Relaxed structures from a DFT study of these cases:
- a 2-atom Cu cluster on α-cristobalite SiO2(101) with 4.9 Si-CH3 per nm²
- a single Cu adatom on α-cristobalite SiO2(101) with 4.9 Si-CH3 per nm²
- a 3-atom Cu cluster on α-cristobalite SiO2(101) with 4.9 Si-CH3 per nm²
- a 4-atom Cu cluster on α-cristobalite SiO2(101) with 4.9 Si-CH3 per nm²
- a 5-atom Cu cluster on α-cristobalite SiO2(101) with 4.9 Si-CH3 per nm²
- a 6-atom Cu cluster on α-cristobalite SiO2(101) with 4.9 Si-CH3 per nm²

They can include metastable forms and reference structures, such as a clean host or a free molecule. Learned potentials proposed many of the starting structures, and made any amorphous part.

A slab (C8CuH32O56Si32, net moment 1 μB), relaxed in r2SCAN+rVV10 with the first 40 atoms held:
129
Lattice="12.8567 0 0 -2.0524 12.6918 0 0 0 27.8" pbc="T T F"
H 7.08 2.814 2
H 3.353 5.987 2
H -0.375 9.16 2
H 8.755 12.333 2
H 1.73 0.184 2.474
H 10.859 3.357 2.474
H 7.132 6.53 2.474
H 3.405 9.703 2.474
O 5.86 1.102 3.332
O 2.133 4.275 3.332
O 11.262 7.448 3.332
O 7.535 10.621 3.332
Si 6.589 2.542 3.355
Si 2.862 5.715 3.355
Si -0.866 8.888 3.355
Si 8.264 12.061 3.355
Si 2.254 0.294 3.843
O 9.266 0.518 3.774
Si 11.383 3.467 3.843
O 5.539 3.691 3.774
Si 7.656 6.64 3.843
O 1.812 6.864 3.774
Si 3.929 9.813 3.843
O 10.942 10.037 3.774
O 0 2.816 3.898
O 9.129 5.989 3.898
O 5.402 9.162 3.898
O 1.675 12.335 3.898
Si 5.232 0.017 4.345
O 2.383 1.84 4.29
Si 1.505 3.19 4.345
O 11.512 5.013 4.29
Si 10.634 6.363 4.345
O 7.785 8.186 4.29
Si 6.907 9.536 4.345
O 4.058 11.359 4.29
O 7.806 2.577 4.414
O 4.078 5.75 4.414
O 0.351 8.923 4.414
O 9.48 12.096 4.414
Si 9.103 1.72 4.84
Si 5.375 4.894 4.842
Si 1.648 8.066 4.84
Si 10.777 11.239 4.843
O 10.407 2.673 4.863
O 6.68 5.846 4.863
O 2.953 9.018 4.864
O -0.774 12.189 4.866
O 5.277 0.635 5.84
O 1.548 3.819 5.835
O 10.691 6.971 5.841
O 6.945 10.156 5.839
O 8.893 1.119 6.318
O 5.164 4.303 6.324
O 1.433 7.468 6.319
O 10.57 10.645 6.334
Si 4.739 0.379 7.339
O 0.244 2.141 7.347
Si 1.012 3.56 7.335
Si 10.16 6.738 7.343
Si 6.416 9.911 7.341
O 9.364 5.34 7.414
O 5.676 8.481 7.401
O 1.924 11.649 7.363
O 9.165 7.956 7.714
O 11 0.609 7.831
Si 9.54 1.297 7.786
O 3.712 1.551 7.753
O 7.275 3.781 7.826
Si 5.811 4.46 7.795
O -0.013 4.731 7.764
O 3.557 6.954 7.804
Si 2.093 7.631 7.782
Si -1.622 10.836 7.789
O 5.393 11.082 7.762
O -0.176 10.135 7.858
O 9.703 2.856 8.185
O 5.97 6.013 8.226
O 2.249 9.186 8.198
O -1.486 12.387 8.209
Si 12.486 1.024 8.348
O 5.945 0.407 8.419
O 2.223 3.581 8.408
Si 8.761 4.169 8.36
O 11.368 6.772 8.418
Si 5.037 7.338 8.359
O 7.646 9.964 8.398
Si 1.33 10.516 8.359
O 8.56 0.571 8.84
O 4.837 3.716 8.842
O 1.13 6.892 8.842
Si 8.936 9.092 8.84
Si 3.542 2.738 8.852
Si -0.171 5.922 8.86
O 10.247 10.102 8.883
Si 5.223 12.272 8.858
C 12.413 1.609 10.091
C 8.68 4.666 10.134
C 4.924 7.885 10.116
C 1.301 11.072 10.114
H 11.583 2.309 10.206
H 4.098 8.591 10.226
H 7.84 5.344 10.294
H 0.487 11.786 10.269
H 0.47 2.113 10.408
H 2.232 11.553 10.416
H 9.585 5.17 10.476
H 7.944 7.608 10.508
H 5.831 8.374 10.473
C 8.727 8.369 10.517
C 3.367 2.091 10.565
C -0.342 5.294 10.58
C 5.081 11.625 10.575
H 2.559 1.365 10.658
H 11.709 4.569 10.685
H 4.319 10.853 10.672
H 12.243 0.762 10.766
H 8.522 3.786 10.762
H 4.719 7.03 10.765
H 9.655 7.893 10.843
H 1.116 10.227 10.78
Cu 10.705 10.778 10.821
H 4.294 1.6 10.87
H 0.587 4.81 10.89
H 6.038 11.195 10.879
H 3.175 2.906 11.266
H -0.533 6.121 11.269
H 8.466 9.128 11.258
H 4.843 12.43 11.274

A slab (C8CuH32O56Si32, net moment 1 μB), relaxed in r2SCAN+rVV10 with the first 40 atoms held:
129
Lattice="12.8567 0 0 -2.0524 12.6918 0 0 0 27.8" pbc="T T F"
H 7.08 2.814 2
H 3.353 5.987 2
H -0.375 9.16 2
H 8.755 12.333 2
H 1.73 0.184 2.474
H 10.859 3.357 2.474
H 7.132 6.53 2.474
H 3.405 9.703 2.474
O 5.86 1.102 3.332
O 2.133 4.275 3.332
O 11.262 7.448 3.332
O 7.535 10.621 3.332
Si 6.589 2.542 3.355
Si 2.862 5.715 3.355
Si -0.866 8.888 3.355
Si 8.264 12.061 3.355
Si 2.254 0.294 3.843
O 9.266 0.518 3.774
Si 11.383 3.467 3.843
O 5.539 3.691 3.774
Si 7.656 6.64 3.843
O 1.812 6.864 3.774
Si 3.929 9.813 3.843
O 10.942 10.037 3.774
O 0 2.816 3.898
O 9.129 5.989 3.898
O 5.402 9.162 3.898
O 1.675 12.335 3.898
Si 5.232 0.017 4.345
O 2.383 1.84 4.29
Si 1.505 3.19 4.345
O 11.512 5.013 4.29
Si 10.634 6.363 4.345
O 7.785 8.186 4.29
Si 6.907 9.536 4.345
O 4.058 11.359 4.29
O 7.806 2.577 4.414
O 4.078 5.75 4.414
O 0.351 8.923 4.414
O 9.48 12.096 4.414
Si 9.103 1.72 4.843
Si 5.376 4.893 4.843
Si 1.649 8.066 4.841
Si 10.777 11.238 4.843
O 10.408 2.672 4.865
O 6.68 5.847 4.864
O 2.954 9.018 4.864
O -0.774 12.19 4.867
O 5.284 0.649 5.835
O 1.543 3.798 5.844
O 10.68 6.983 5.839
O 6.946 10.161 5.834
O 8.892 1.121 6.323
O 5.171 4.298 6.325
O 1.434 7.472 6.321
O 10.568 10.641 6.333
Si 4.759 0.354 7.332
Si 1.022 3.521 7.346
Si 10.166 6.69 7.339
Si 6.449 9.89 7.343
O 1.978 11.606 7.316
O 0.284 2.084 7.377
O 9.426 5.26 7.361
O 5.737 8.447 7.406
O 11.009 0.585 7.815
Si 9.546 1.267 7.792
O 3.713 1.498 7.781
O 7.293 3.766 7.814
Si 5.825 4.438 7.794
O -0.018 4.676 7.778
O 3.582 6.952 7.771
Si 2.107 7.609 7.781
O 9.114 7.838 7.775
O -0.139 10.129 7.81
Si -1.611 10.784 7.788
O 5.405 11.032 7.787
O 9.704 2.814 8.232
O 5.974 5.986 8.245
O 2.255 9.158 8.23
Si 1.36 10.508 8.34
O -1.511 12.319 8.266
O 5.971 0.385 8.405
Si 12.488 0.975 8.364
O 2.246 3.558 8.404
Si 8.781 4.147 8.35
O 11.392 6.743 8.399
Si 5.053 7.322 8.355
O 7.711 9.966 8.361
O 8.582 0.517 8.844
O 4.862 3.671 8.834
O 1.163 6.826 8.825
Si 8.948 9.04 8.847
Si 3.556 2.708 8.859
Si -0.155 5.883 8.865
O 10.332 9.938 8.854
Si 5.232 12.237 8.866
C 12.395 1.549 10.112
C 8.697 4.728 10.098
C 4.905 7.883 10.106
C 1.334 11.159 10.063
H 11.574 2.258 10.225
H 7.883 5.448 10.207
H 4.054 8.56 10.201
H 0.475 11.82 10.192
Cu -1.169 9.004 10.329
H 2.234 11.733 10.296
H 0.453 2.043 10.444
H 9.617 5.211 10.429
H 5.79 8.41 10.464
C 3.379 2.101 10.586
C -0.332 5.253 10.582
H 7.837 7.738 10.608
C 8.675 8.435 10.562
C 5.063 11.606 10.586
H 2.57 1.379 10.697
H 11.718 4.528 10.68
H 4.274 10.862 10.686
H 12.204 0.704 10.778
H 8.492 3.889 10.766
H 4.726 7.03 10.766
H 1.233 10.348 10.789
H 4.304 1.617 10.905
H 0.598 4.767 10.887
H 9.567 7.918 10.935
H 6.003 11.141 10.895
H 8.474 9.266 11.242
H 3.188 2.936 11.265
H -0.521 6.085 11.266
H 4.854 12.422 11.281

A slab (C8CuH32O56Si32, net moment 1 μB), relaxed in PBEsol with the first 40 atoms held:
129
Lattice="12.8567 0 0 -2.0524 12.6918 0 0 0 27.8" pbc="T T F"
H 7.08 2.814 2
H 3.353 5.987 2
H -0.375 9.16 2
H 8.755 12.333 2
H 1.73 0.184 2.474
H 10.859 3.357 2.474
H 7.132 6.53 2.474
H 3.405 9.703 2.474
O 5.86 1.102 3.332
O 2.133 4.275 3.332
O 11.262 7.448 3.332
O 7.535 10.621 3.332
Si 6.589 2.542 3.355
Si 2.862 5.715 3.355
Si -0.866 8.888 3.355
Si 8.264 12.061 3.355
Si 2.254 0.294 3.843
O 9.266 0.518 3.774
Si 11.383 3.467 3.843
O 5.539 3.691 3.774
Si 7.656 6.64 3.843
O 1.812 6.864 3.774
Si 3.929 9.813 3.843
O 10.942 10.037 3.774
O 0 2.816 3.898
O 9.129 5.989 3.898
O 5.402 9.162 3.898
O 1.675 12.335 3.898
Si 5.232 0.017 4.345
O 2.383 1.84 4.29
Si 1.505 3.19 4.345
O 11.512 5.013 4.29
Si 10.634 6.363 4.345
O 7.785 8.186 4.29
Si 6.907 9.536 4.345
O 4.058 11.359 4.29
O 7.806 2.577 4.414
O 4.078 5.75 4.414
O 0.351 8.923 4.414
O 9.48 12.096 4.414
Si 9.106 1.72 4.854
O 10.414 2.675 4.882
Si 5.378 4.893 4.855
O 6.687 5.848 4.882
Si 1.651 8.065 4.854
O 2.96 9.02 4.883
Si 10.78 11.237 4.857
O -0.767 12.191 4.884
O 1.55 3.813 5.849
O 5.275 0.627 5.854
O 10.688 6.964 5.854
O 6.944 10.149 5.853
O 8.891 1.125 6.343
O 5.164 4.308 6.349
O 1.433 7.473 6.344
O 10.568 10.647 6.358
Si 4.74 0.376 7.364
O 0.239 2.138 7.382
Si 1.014 3.558 7.358
Si 10.164 6.738 7.369
O 5.677 8.475 7.44
Si 6.419 9.908 7.366
O 1.921 11.642 7.407
O 9.36 5.339 7.455
O 9.166 7.964 7.74
Si 9.542 1.3 7.819
O 3.707 1.554 7.772
Si 5.813 4.462 7.828
O -0.017 4.735 7.781
O 3.561 6.94 7.841
Si 2.096 7.632 7.816
Si -1.616 10.839 7.821
O 5.389 11.084 7.785
O 11.002 0.596 7.865
O 7.277 3.766 7.863
O -0.175 10.116 7.887
O 9.719 2.859 8.239
O -1.463 12.393 8.244
O 5.984 6.013 8.28
O 2.263 9.186 8.256
Si 12.486 1.022 8.398
O 2.223 3.591 8.444
Si 8.759 4.17 8.416
Si 5.037 7.338 8.414
O 7.648 9.975 8.435
Si 1.325 10.513 8.416
O 5.946 0.42 8.453
O 11.372 6.784 8.452
O 8.565 0.574 8.887
Si 3.541 2.734 8.889
O 4.841 3.718 8.888
Si -0.17 5.917 8.896
O 1.136 6.891 8.889
Si 8.937 9.092 8.885
O 10.251 10.11 8.931
Si 5.222 12.27 8.896
C 12.416 1.581 10.152
C 8.673 4.662 10.193
C 4.92 7.878 10.176
C 1.274 11.052 10.178
H 11.615 2.325 10.272
H 7.853 5.381 10.346
H 4.134 8.643 10.275
H 0.468 11.79 10.329
H 0.504 2.029 10.491
H 2.223 11.501 10.507
C 3.366 2.091 10.608
H 9.604 5.126 10.551
C -0.348 5.289 10.62
H 7.932 7.621 10.577
H 5.859 8.305 10.555
C 8.731 8.379 10.57
C 5.068 11.633 10.619
H 2.546 1.365 10.705
H 11.677 4.578 10.727
H 4.276 10.877 10.723
H 12.199 0.713 10.805
H 8.465 3.776 10.814
H 4.644 7.024 10.812
H 1.047 10.194 10.832
Cu 10.664 10.812 10.849
H 4.299 1.589 10.911
H 0.577 4.777 10.927
H 9.667 7.894 10.892
H 6.021 11.173 10.925
H 3.183 2.917 11.312
H -0.515 6.129 11.313
H 8.49 9.161 11.31
H 4.855 12.457 11.318

A slab (C8CuH32O56Si32, net moment 1 μB), relaxed in rev-vdW-DF2 with the first 40 atoms held:
129
Lattice="12.8567 0 0 -2.0524 12.6918 0 0 0 27.8" pbc="T T F"
H 7.08 2.814 2
H 3.353 5.987 2
H -0.375 9.16 2
H 8.755 12.333 2
H 1.73 0.184 2.474
H 10.859 3.357 2.474
H 7.132 6.53 2.474
H 3.405 9.703 2.474
O 5.86 1.102 3.332
O 2.133 4.275 3.332
O 11.262 7.448 3.332
O 7.535 10.621 3.332
Si 6.589 2.542 3.355
Si 2.862 5.715 3.355
Si -0.866 8.888 3.355
Si 8.264 12.061 3.355
Si 2.254 0.294 3.843
O 9.266 0.518 3.774
Si 11.383 3.467 3.843
O 5.539 3.691 3.774
Si 7.656 6.64 3.843
O 1.812 6.864 3.774
Si 3.929 9.813 3.843
O 10.942 10.037 3.774
O 0 2.816 3.898
O 9.129 5.989 3.898
O 5.402 9.162 3.898
O 1.675 12.335 3.898
Si 5.232 0.017 4.345
O 2.383 1.84 4.29
Si 1.505 3.19 4.345
O 11.512 5.013 4.29
Si 10.634 6.363 4.345
O 7.785 8.186 4.29
Si 6.907 9.536 4.345
O 4.058 11.359 4.29
O 7.806 2.577 4.414
O 4.078 5.75 4.414
O 0.351 8.923 4.414
O 9.48 12.096 4.414
Si 9.104 1.716 4.859
O 10.415 2.674 4.892
Si 5.376 4.889 4.861
O 6.689 5.847 4.891
Si 1.649 8.062 4.858
O 2.962 9.018 4.892
Si 10.778 11.234 4.864
O -0.766 12.19 4.894
O 1.549 3.826 5.848
O 5.28 0.64 5.853
O 10.697 6.974 5.853
O 6.946 10.162 5.852
O 8.879 1.103 6.342
O 5.15 4.288 6.349
O 1.418 7.452 6.342
O 10.563 10.633 6.364
Si 4.73 0.382 7.36
O 0.241 2.13 7.365
Si 1.003 3.564 7.355
O 9.358 5.334 7.441
Si 10.152 6.745 7.362
O 5.67 8.471 7.423
Si 6.405 9.914 7.362
O 1.917 11.639 7.383
O 9.139 7.968 7.715
O 11.008 0.566 7.846
Si 9.548 1.278 7.813
O 3.685 1.555 7.769
O 7.282 3.736 7.84
Si 5.818 4.442 7.823
O -0.041 4.735 7.783
O 3.564 6.907 7.817
Si 2.1 7.612 7.809
Si -1.618 10.816 7.831
O 5.363 11.086 7.778
O -0.171 10.091 7.891
O 9.739 2.845 8.212
O 2.287 9.175 8.224
O 6.005 6.002 8.258
O -1.453 12.375 8.255
Si 12.492 1.008 8.383
Si 8.766 4.15 8.396
Si 5.04 7.319 8.394
O 7.631 9.984 8.441
Si 1.34 10.498 8.397
O 5.931 0.425 8.464
O 2.209 3.6 8.452
O 11.354 6.796 8.461
O 8.564 0.567 8.89
Si 3.529 2.735 8.895
O 4.841 3.711 8.894
Si -0.185 5.922 8.903
O 1.133 6.888 8.893
Si 8.922 9.088 8.878
O 10.248 10.095 8.947
Si 5.211 12.27 8.901
C 12.396 1.589 10.137
H 11.574 2.312 10.244
C 8.66 4.619 10.185
C 4.9 7.847 10.165
C 1.309 11.036 10.167
H 7.818 5.307 10.347
H 4.092 8.585 10.269
H 0.489 11.751 10.335
H 0.465 2.067 10.481
H 7.915 7.553 10.505
C 8.697 8.326 10.546
H 2.247 11.514 10.482
C 3.357 2.082 10.616
H 9.572 5.104 10.559
C -0.356 5.291 10.632
H 5.821 8.295 10.558
C 5.076 11.617 10.627
H 2.552 1.342 10.708
H 11.688 4.562 10.739
H 4.308 10.841 10.73
H 12.19 0.73 10.8
H 8.479 3.716 10.789
H 4.647 6.978 10.79
H 1.125 10.169 10.819
H 4.298 1.602 10.924
H 0.58 4.802 10.942
H 9.63 7.847 10.878
H 6.043 11.184 10.925
Cu 10.693 10.766 10.985
H 3.153 2.903 11.32
H -0.545 6.126 11.323
H 8.412 9.071 11.304
H 4.844 12.431 11.33

A slab (C8Cu2H32O56Si32), relaxed in r2SCAN+rVV10 with the first 40 atoms held:
130
Lattice="12.8567 0 0 -2.0524 12.6918 0 0 0 27.8" pbc="T T F"
H 7.08 2.814 2
H 3.353 5.987 2
H -0.375 9.16 2
H 8.755 12.333 2
H 1.73 0.184 2.474
H 10.859 3.357 2.474
H 7.132 6.53 2.474
H 3.405 9.703 2.474
O 5.86 1.102 3.332
O 2.133 4.275 3.332
O 11.262 7.448 3.332
O 7.535 10.621 3.332
Si 6.589 2.542 3.355
Si 2.862 5.715 3.355
Si -0.866 8.888 3.355
Si 8.264 12.061 3.355
Si 2.254 0.294 3.843
O 9.266 0.518 3.774
Si 11.383 3.467 3.843
O 5.539 3.691 3.774
Si 7.656 6.64 3.843
O 1.812 6.864 3.774
Si 3.929 9.813 3.843
O 10.942 10.037 3.774
O 0 2.816 3.898
O 9.129 5.989 3.898
O 5.402 9.162 3.898
O 1.675 12.335 3.898
Si 5.232 0.017 4.345
O 2.383 1.84 4.29
Si 1.505 3.19 4.345
O 11.512 5.013 4.29
Si 10.634 6.363 4.345
O 7.785 8.186 4.29
Si 6.907 9.536 4.345
O 4.058 11.359 4.29
O 7.806 2.577 4.414
O 4.078 5.75 4.414
O 0.351 8.923 4.414
O 9.48 12.096 4.414
Si 9.102 1.718 4.846
Si 5.375 4.893 4.843
Si 1.649 8.066 4.844
Si 10.778 11.239 4.842
O 10.408 2.67 4.87
O 6.681 5.845 4.867
O 2.954 9.021 4.866
O -0.772 12.191 4.866
O 5.264 0.641 5.835
O 1.562 3.835 5.83
O 10.67 6.978 5.842
O 6.968 10.154 5.838
O 8.895 1.123 6.342
O 5.165 4.29 6.323
O 1.442 7.476 6.329
O 10.557 10.646 6.321
O 0.307 2.096 7.294
Si 1.033 3.538 7.326
Si 10.153 6.711 7.349
Si 6.454 9.883 7.341
Si 4.782 0.389 7.351
O 9.41 5.276 7.385
O 5.693 8.465 7.387
O 2.032 11.633 7.457
O 5.413 11.057 7.739
O 11.05 0.622 7.824
Si 9.585 1.283 7.79
O 3.736 1.532 7.79
O 7.283 3.764 7.82
Si 5.821 4.452 7.789
O -0.02 4.674 7.781
O 3.572 6.949 7.81
Si 2.101 7.616 7.797
O 9.12 7.87 7.786
O -0.14 10.136 7.754
Si -1.616 10.793 7.777
O 5.989 6.003 8.212
O -1.46 12.344 8.215
O 6.06 0.492 8.349
Si 12.557 1.003 8.331
O 9.678 2.817 8.266
O 2.245 9.162 8.259
O 2.24 3.568 8.406
Si 8.761 4.163 8.368
O 11.383 6.745 8.402
Si 5.057 7.328 8.355
O 7.671 9.941 8.406
Si 1.321 10.496 8.372
O 1.144 6.84 8.838
O 10.301 10.023 8.835
Si 5.222 12.23 8.833
O 8.667 0.445 8.882
Si 3.559 2.738 8.868
O 4.853 3.717 8.851
Si -0.17 5.886 8.858
Si 8.98 9.08 8.871
C 12.558 1.665 10.048
C 8.668 4.732 10.117
C 4.971 7.868 10.115
C 1.124 11.027 10.129
H 11.706 2.334 10.189
H 7.862 5.46 10.225
H 4.156 8.582 10.249
H 0.279 11.714 10.207
H 0.609 2.234 10.26
H 9.59 5.206 10.455
H 5.89 8.343 10.458
H 4.027 10.902 10.475
H 2 11.53 10.536
C 4.895 11.563 10.514
Cu 7.703 12.56 10.494
C 3.396 2.102 10.588
C -0.356 5.285 10.587
C 8.797 8.466 10.592
H 2.618 1.346 10.687
H 11.69 4.567 10.702
H 7.988 7.744 10.702
H 12.457 0.863 10.782
H 8.455 3.891 10.781
H 4.77 7.009 10.76
H 0.905 10.161 10.759
H 4.344 1.653 10.896
H 0.567 4.801 10.913
H 9.724 7.985 10.912
H 5.741 10.986 10.898
H 4.69 12.36 11.233
H 3.174 2.914 11.284
H -0.546 6.126 11.258
H 8.606 9.313 11.26
Cu 8.683 11.937 12.358

A slab (C8Cu2H32O56Si32), relaxed in r2SCAN+rVV10 with the first 40 atoms held:
130
Lattice="12.8567 0 0 -2.0524 12.6918 0 0 0 27.8" pbc="T T F"
H 7.08 2.814 2
H 3.353 5.987 2
H -0.375 9.16 2
H 8.755 12.333 2
H 1.73 0.184 2.474
H 10.859 3.357 2.474
H 7.132 6.53 2.474
H 3.405 9.703 2.474
O 5.86 1.102 3.332
O 2.133 4.275 3.332
O 11.262 7.448 3.332
O 7.535 10.621 3.332
Si 6.589 2.542 3.355
Si 2.862 5.715 3.355
Si -0.866 8.888 3.355
Si 8.264 12.061 3.355
Si 2.254 0.294 3.843
O 9.266 0.518 3.774
Si 11.383 3.467 3.843
O 5.539 3.691 3.774
Si 7.656 6.64 3.843
O 1.812 6.864 3.774
Si 3.929 9.813 3.843
O 10.942 10.037 3.774
O 0 2.816 3.898
O 9.129 5.989 3.898
O 5.402 9.162 3.898
O 1.675 12.335 3.898
Si 5.232 0.017 4.345
O 2.383 1.84 4.29
Si 1.505 3.19 4.345
O 11.512 5.013 4.29
Si 10.634 6.363 4.345
O 7.785 8.186 4.29
Si 6.907 9.536 4.345
O 4.058 11.359 4.29
O 7.806 2.577 4.414
O 4.078 5.75 4.414
O 0.351 8.923 4.414
O 9.48 12.096 4.414
Si 9.103 1.719 4.842
Si 5.374 4.891 4.846
Si 1.648 8.066 4.843
Si 10.778 11.239 4.844
O 10.41 2.671 4.867
O 6.681 5.843 4.87
O 2.954 9.019 4.867
O -0.774 12.194 4.867
O 5.295 0.632 5.838
O 1.537 3.814 5.835
O 10.692 7.007 5.83
O 6.939 10.153 5.842
O 8.882 1.123 6.321
O 5.169 4.297 6.343
O 1.439 7.462 6.322
O 10.57 10.65 6.329
Si 4.776 0.377 7.341
Si 1.045 3.569 7.349
O 9.418 5.283 7.297
Si 10.156 6.719 7.325
O 5.67 8.466 7.391
Si 6.422 9.896 7.351
O 1.953 11.656 7.401
O 0.341 2.124 7.453
O 3.743 1.564 7.72
O 11.036 0.616 7.761
Si 9.564 1.282 7.775
O 7.315 3.795 7.838
Si 5.855 4.466 7.793
O 0.004 4.718 7.782
O 3.552 6.941 7.829
Si 2.092 7.631 7.789
O 9.109 7.865 7.771
O -0.16 10.126 7.813
Si -1.629 10.795 7.798
O 5.395 11.062 7.788
O 9.726 2.835 8.2
O 2.262 9.186 8.202
Si 8.825 4.18 8.332
O 5.956 6.004 8.256
O -1.482 12.343 8.253
O 5.989 0.435 8.409
Si 12.499 0.982 8.371
O 2.315 3.667 8.358
O 11.36 6.746 8.41
Si 5.031 7.344 8.372
O 7.651 9.929 8.404
Si 1.325 10.506 8.358
O 8.617 0.528 8.84
Si 3.541 2.721 8.829
O 1.117 6.904 8.85
O 10.269 10.026 8.842
O 4.92 3.649 8.887
Si -0.173 5.919 8.866
Si 8.957 9.069 8.856
Si 5.248 12.271 8.873
C 12.309 1.511 10.129
C 8.841 4.823 10.055
C 4.944 7.905 10.125
C 1.238 11.024 10.124
H 11.476 2.213 10.208
H 8.001 5.503 10.21
H 4.119 8.609 10.247
H 9.758 5.372 10.271
H 0.425 11.737 10.268
H 2.366 1.348 10.445
H 0.337 1.999 10.539
C 3.224 2.023 10.499
H 5.857 8.403 10.453
H 2.159 11.492 10.475
Cu 5.927 3.239 10.591
C -0.325 5.279 10.585
C 8.77 8.456 10.581
C 5.065 11.667 10.598
H 11.77 4.506 10.683
H 7.957 7.738 10.688
H 4.267 10.934 10.708
H 12.075 0.648 10.756
H 8.729 4.015 10.783
H 4.764 7.055 10.788
H 1.036 10.156 10.757
H 4.078 1.45 10.869
H 0.632 4.851 10.893
H 9.691 7.967 10.903
H 5.997 11.201 10.925
H 3.008 2.8 11.235
H -0.566 6.085 11.281
H 8.58 9.29 11.259
H 4.86 12.512 11.262
Cu 6.824 2.754 12.535

A slab (C8Cu2H32O56Si32), relaxed in r2SCAN+rVV10 with the first 40 atoms held:
130
Lattice="12.8567 0 0 -2.0524 12.6918 0 0 0 27.8" pbc="T T F"
H 7.08 2.814 2
H 3.353 5.987 2
H -0.375 9.16 2
H 8.755 12.333 2
H 1.73 0.184 2.474
H 10.859 3.357 2.474
H 7.132 6.53 2.474
H 3.405 9.703 2.474
O 5.86 1.102 3.332
O 2.133 4.275 3.332
O 11.262 7.448 3.332
O 7.535 10.621 3.332
Si 6.589 2.542 3.355
Si 2.862 5.715 3.355
Si -0.866 8.888 3.355
Si 8.264 12.061 3.355
Si 2.254 0.294 3.843
O 9.266 0.518 3.774
Si 11.383 3.467 3.843
O 5.539 3.691 3.774
Si 7.656 6.64 3.843
O 1.812 6.864 3.774
Si 3.929 9.813 3.843
O 10.942 10.037 3.774
O 0 2.816 3.898
O 9.129 5.989 3.898
O 5.402 9.162 3.898
O 1.675 12.335 3.898
Si 5.232 0.017 4.345
O 2.383 1.84 4.29
Si 1.505 3.19 4.345
O 11.512 5.013 4.29
Si 10.634 6.363 4.345
O 7.785 8.186 4.29
Si 6.907 9.536 4.345
O 4.058 11.359 4.29
O 7.806 2.577 4.414
O 4.078 5.75 4.414
O 0.351 8.923 4.414
O 9.48 12.096 4.414
Si 9.102 1.719 4.842
Si 5.375 4.892 4.84
Si 1.652 8.068 4.842
Si 10.778 11.239 4.841
O 10.408 2.672 4.865
O 6.68 5.846 4.865
O 2.954 9.022 4.864
O -0.774 12.192 4.865
O 5.258 0.63 5.844
O 1.546 3.805 5.842
O 10.671 6.97 5.847
O 6.953 10.154 5.841
O 8.887 1.119 6.321
O 5.152 4.287 6.314
O 1.471 7.47 6.325
O 10.566 10.636 6.319
Si 4.726 0.367 7.346
O 0.255 2.088 7.343
Si 1.003 3.516 7.333
O 9.34 5.269 7.335
Si 10.104 6.689 7.332
O 5.643 8.457 7.339
Si 6.407 9.882 7.333
O 1.923 11.63 7.381
O 10.995 0.587 7.826
Si 9.532 1.269 7.793
O 3.699 1.534 7.779
O 7.252 3.735 7.824
Si 5.797 4.432 7.785
O -0.053 4.67 7.75
Si 2.079 7.627 7.813
O 9.083 7.863 7.757
O -0.184 10.103 7.833
Si -1.648 10.783 7.792
O 5.376 11.046 7.761
O 3.546 6.952 7.906
O 9.683 2.823 8.223
O 5.975 5.991 8.195
O -1.499 12.332 8.23
Si 12.487 0.973 8.343
Si 8.74 4.142 8.337
Si 5.063 7.324 8.34
O 2.23 9.175 8.254
O 5.949 0.398 8.409
O 2.197 3.557 8.422
O 11.297 6.69 8.431
O 7.608 9.895 8.421
Si 1.299 10.505 8.37
O 8.563 0.519 8.841
O 4.818 3.711 8.838
Si -0.216 5.873 8.824
O 1.052 6.872 8.8
O 10.231 10.029 8.829
Si 3.527 2.729 8.874
Si 8.935 9.056 8.852
Si 5.209 12.241 8.852
C 12.414 1.56 10.09
C 8.662 4.728 10.086
C 5.155 7.918 10.104
C 1.212 11.074 10.121
H 11.624 2.307 10.194
H 7.804 5.391 10.213
H 0.368 11.755 10.247
H 5.95 8.647 10.276
H 0.493 2.007 10.425
H 9.553 5.28 10.389
H 4.211 8.422 10.394
H 2.113 11.602 10.439
C 3.372 2.115 10.599
C -0.342 5.218 10.557
C 8.79 8.421 10.574
H 4.236 10.85 10.646
C 5.026 11.596 10.567
H 2.588 1.368 10.718
H 8.011 7.668 10.686
H 12.177 0.728 10.756
H 8.532 3.883 10.765
H 0.506 4.521 10.755
H 11.619 4.625 10.752
H 5.388 7.067 10.787
H 1.065 10.222 10.789
H 4.315 1.663 10.915
H 9.739 7.969 10.872
H 5.962 11.136 10.893
H 3.162 2.955 11.268
H -0.347 6.048 11.29
Cu 3.616 6.811 11.347
H 8.581 9.237 11.268
H 4.797 12.408 11.261
Cu 1.671 5.807 11.503
